Relaxed structures: P63/mmc Ti2AlN(0001) on F-43m GaP(111)B

7 cells of Ti2AlN(0001) on 4 of GaP(111)B, with [1-540] along [10-1]; the film is strained by −2.4% and −2.4% in the plane and +1.5% along its normal. The learned potential PET-MAD placed the film on the substrate, for up to three pairs of terminations. DFT then relaxed up to 6 Å on each side of the interface, with the rest of the substrate held and the rest of the film rigid, and the same atoms of each slab alone.

The interface (14 Al, 32 Ga, 14 N, 32 P and 28 Ti atoms), relaxed in r2SCAN+rVV10:
120
Lattice="7.6854 0 0 -3.8427 6.6558 0 0 0 50.4" pbc="T T F"
P 3.844 4.443 6.51
Ga 3.846 2.469 8.025
Ga -2.137 5.426 8.031
Ga 2.137 5.429 8.029
P 3.84 0.002 8.495
Ga 0.003 2.227 8.824
P 1.94 3.34 9.118
P 5.75 3.339 9.122
P 3.843 6.647 9.118
Ga 3.841 0.005 11.044
Ga -0.001 0.017 11.455
Ga -1.903 3.321 11.457
Ga 1.908 3.322 11.456
P 1.972 1.081 12.114
P 5.71 1.078 12.114
P 0.001 4.501 12.114
P 3.844 4.438 12.16
Ga 1.921 1.109 14.48
Ga 5.764 1.109 14.48
Ga 0 4.437 14.48
Ga 3.843 4.437 14.48
P 0 2.219 15.264
P 3.843 2.219 15.264
P -1.921 5.546 15.264
P 1.921 5.546 15.264
Ga 0 2.219 17.617
Ga 3.843 2.219 17.617
Ga -1.921 5.546 17.617
Ga 1.921 5.546 17.617
P 0 0 18.402
P 3.843 0 18.402
P -1.921 3.328 18.402
P 1.921 3.328 18.402
Ga 0 0 20.755
Ga 3.843 0 20.755
Ga -1.921 3.328 20.755
Ga 1.921 3.328 20.755
P 1.921 1.109 21.539
P 5.764 1.109 21.539
P 0 4.437 21.539
P 3.843 4.437 21.539
Ga 1.921 1.109 23.892
Ga 5.764 1.109 23.892
Ga 0 4.437 23.892
Ga 3.843 4.437 23.892
P 0 2.219 24.677
P 3.843 2.219 24.677
P -1.921 5.546 24.677
P 1.921 5.546 24.677
Ga -0.021 2.239 26.998
Ga 1.928 5.509 27.008
Ga -1.935 5.558 27.006
Ga 3.835 2.185 27.131
P 7.664 0.031 27.785
P -1.907 3.366 27.8
P 0.017 6.555 27.827
P 1.868 3.317 27.862
Ga -0.035 0.122 30.124
Ga -1.554 3.67 30.11
Ga 0.088 5.934 30.115
Ga 1.433 3.472 30.194
P 3.808 4.406 30.49
P 2.227 1.015 30.578
P 5.48 1.316 30.561
Ti -0.153 4.255 32.337
Ti 4.146 0.468 32.449
Ti 4.767 3.269 32.449
Ti 2.541 5.196 32.405
Ti -2.432 6.12 32.396
Ti -0.739 1.385 32.494
Ti 1.99 2.355 32.537
N 5.837 0.138 33.635
N -1.283 2.979 33.635
N 4.171 4.873 33.638
N -0.771 5.815 33.608
N 0.914 1.056 33.653
N 3.644 2.031 33.676
N 1.439 3.959 33.662
Ti 2.537 0.737 34.831
Ti 5.29 1.711 34.831
Ti 0.344 2.673 34.831
Ti 3.09 3.622 34.837
Ti -1.846 4.56 34.805
Ti 0.885 5.52 34.804
Ti 3.64 6.457 34.837
Al 4.187 0.443 37.081
Al -0.753 1.394 37.081
Al 1.991 2.345 37.081
Al 4.736 3.296 37.081
Al -0.205 4.247 37.081
Al 2.54 5.197 37.081
Al -2.4 6.148 37.081
Ti 2.541 0.757 39.307
Ti 5.285 1.708 39.307
Ti 0.345 2.659 39.307
Ti 3.09 3.61 39.307
Ti -1.851 4.56 39.307
Ti 0.894 5.511 39.307
Ti 3.638 6.462 39.307
N 5.835 0.123 40.496
N 0.894 1.074 40.496
N 3.639 2.025 40.496
N -1.302 2.975 40.496
N 1.443 3.926 40.496
N 4.188 4.877 40.496
N -0.753 5.828 40.496
Ti 4.189 0.438 41.685
Ti -0.751 1.389 41.685
Ti 1.994 2.339 41.685
Ti 4.738 3.29 41.685
Ti -0.202 4.241 41.685
Ti 2.543 5.192 41.685
Ti -2.398 6.143 41.685
Al 2.545 0.751 43.929
Al 5.29 1.702 43.929
Al 0.349 2.653 43.929
Al 3.094 3.603 43.929
Al -1.847 4.554 43.929
Al 0.898 5.505 43.929
Al 3.643 6.456 43.929

The strained slab of P63/mmc Ti2AlN(0001) alone (14 Al, 14 N and 28 Ti atoms), relaxed in r2SCAN+rVV10:
56
Lattice="7.6854 0 0 -3.8427 6.6558 0 0 0 25.6" pbc="T T F"
Ti 4.179 0.429 7.071
Ti -0.762 1.38 7.071
Ti 1.983 2.33 7.071
Ti 4.728 3.281 7.071
Ti -0.213 4.232 7.071
Ti 2.532 5.183 7.071
Ti -2.409 6.134 7.071
N 5.826 0.112 8.233
N 0.885 1.063 8.233
N 3.63 2.014 8.233
N -1.311 2.965 8.233
N 1.434 3.915 8.233
N 4.179 4.866 8.233
N -0.762 5.817 8.233
Ti 2.532 0.746 9.418
Ti 5.277 1.697 9.418
Ti 0.336 2.648 9.418
Ti 3.081 3.599 9.418
Ti -1.859 4.55 9.418
Ti 0.885 5.5 9.418
Ti 3.63 6.451 9.418
Al 4.178 0.432 11.681
Al -0.763 1.383 11.681
Al 1.982 2.334 11.681
Al 4.727 3.284 11.681
Al -0.214 4.235 11.681
Al 2.531 5.186 11.681
Al -2.41 6.137 11.681
Ti 2.531 0.746 13.908
Ti 5.276 1.697 13.908
Ti 0.335 2.647 13.908
Ti 3.08 3.598 13.908
Ti -1.861 4.549 13.908
Ti 0.884 5.5 13.908
Ti 3.629 6.451 13.908
N 5.825 0.112 15.097
N 0.884 1.062 15.097
N 3.629 2.013 15.097
N -1.311 2.964 15.097
N 1.433 3.915 15.097
N 4.178 4.866 15.097
N -0.762 5.817 15.097
Ti 4.18 0.426 16.286
Ti -0.761 1.377 16.286
Ti 1.984 2.328 16.286
Ti 4.729 3.279 16.286
Ti -0.212 4.23 16.286
Ti 2.533 5.181 16.286
Ti -2.408 6.131 16.286
Al 2.535 0.74 18.53
Al 5.28 1.69 18.53
Al 0.339 2.641 18.53
Al 3.084 3.592 18.53
Al -1.856 4.543 18.53
Al 0.889 5.494 18.53
Al 3.633 6.445 18.53

The interface (14 Al, 32 Ga, 14 N, 32 P and 28 Ti atoms), relaxed in r2SCAN+rVV10:
120
Lattice="7.6854 0 0 -3.8427 6.6558 0 0 0 50.4" pbc="T T F"
Ga 1.921 1.27 7.267
Ga 0.139 4.359 7.264
Ga 3.709 4.362 7.265
P -0.211 2.099 7.367
P 4.053 2.099 7.366
P -1.918 5.549 7.435
P 1.922 5.79 7.369
Ga -0.006 2.216 9.758
Ga 3.852 2.216 9.759
Ga -1.919 5.549 9.847
Ga 1.924 5.557 9.76
P 3.851 0.005 10.585
P 7.681 0.006 10.584
P 1.923 3.329 10.573
P 5.765 3.322 10.584
Ga 0 0 12.928
Ga 3.843 0 12.928
Ga -1.921 3.328 12.928
Ga 1.921 3.328 12.928
P 1.921 1.109 13.712
P 5.764 1.109 13.712
P 0 4.437 13.712
P 3.843 4.437 13.712
Ga 1.921 1.109 16.066
Ga 5.764 1.109 16.066
Ga 0 4.437 16.066
Ga 3.843 4.437 16.066
P 0 2.219 16.85
P 3.843 2.219 16.85
P -1.921 5.546 16.85
P 1.921 5.546 16.85
Ga 0 2.219 19.203
Ga 3.843 2.219 19.203
Ga -1.921 5.546 19.203
Ga 1.921 5.546 19.203
P 0 0 19.987
P 3.843 0 19.987
P -1.921 3.328 19.987
P 1.921 3.328 19.987
Ga 0 0 22.341
Ga 3.843 0 22.341
Ga -1.921 3.328 22.341
Ga 1.921 3.328 22.341
P 1.921 1.109 23.125
P 5.764 1.109 23.125
P 0 4.437 23.125
P 3.843 4.437 23.125
Ga 1.925 1.117 25.446
Ga 5.801 1.003 25.505
Ga 0.082 4.426 25.503
Ga 3.783 4.472 25.474
P -1.903 5.537 26.089
P 0.008 2.187 26.241
P 3.878 2.22 26.168
P 1.947 5.504 26.542
Ga -1.823 5.734 28.372
Ga 3.86 2.323 28.456
Ga -0.105 2.212 28.598
Ga 2.211 5.512 29.204
P 0.317 0.145 29.556
Ga -0.238 4.415 29.602
P 4.295 0.499 29.81
P 1.994 2.816 29.77
P 5.023 3.78 29.862
Ti 3.73 2.324 31.622
Ti 5.916 0.416 31.69
Ti 0.978 1.404 31.667
Ti 1.523 4.238 31.695
Ti 4.229 5.231 31.676
Ti -0.688 6.142 31.735
Ti -1.252 3.281 31.764
N 7.551 0.134 32.904
N 2.607 1.078 32.876
N 5.354 2.004 32.893
N 0.429 2.978 32.896
N 3.168 3.925 32.87
N -1.797 4.859 32.897
N 0.952 5.837 32.88
Ti 4.255 0.766 34.069
Ti -0.678 1.7 34.076
Ti 2.072 2.65 34.053
Ti 4.79 3.6 34.067
Ti -0.133 4.559 34.08
Ti 2.605 5.51 34.068
Ti -2.335 6.461 34.064
Al 5.903 0.439 36.328
Al 0.962 1.389 36.328
Al 3.707 2.34 36.328
Al -1.234 3.291 36.328
Al 1.511 4.242 36.328
Al 4.256 5.193 36.328
Al -0.685 6.144 36.328
Ti 4.256 0.752 38.554
Ti -0.684 1.703 38.554
Ti 2.06 2.654 38.554
Ti 4.805 3.605 38.554
Ti -0.135 4.556 38.554
Ti 2.609 5.506 38.554
Ti -2.331 6.457 38.554
N 7.55 0.118 39.743
N 2.61 1.069 39.743
N 5.354 2.02 39.743
N 0.414 2.971 39.743
N 3.159 3.921 39.743
N -1.782 4.872 39.743
N 0.963 5.823 39.743
Ti 5.905 0.433 40.932
Ti 0.964 1.384 40.932
Ti 3.709 2.334 40.932
Ti -1.231 3.285 40.932
Ti 1.513 4.236 40.932
Ti 4.258 5.187 40.932
Ti -0.682 6.138 40.932
Al 4.261 0.746 43.176
Al -0.68 1.697 43.176
Al 2.065 2.648 43.176
Al 4.809 3.599 43.176
Al -0.131 4.549 43.176
Al 2.614 5.5 43.176
Al -2.327 6.451 43.176
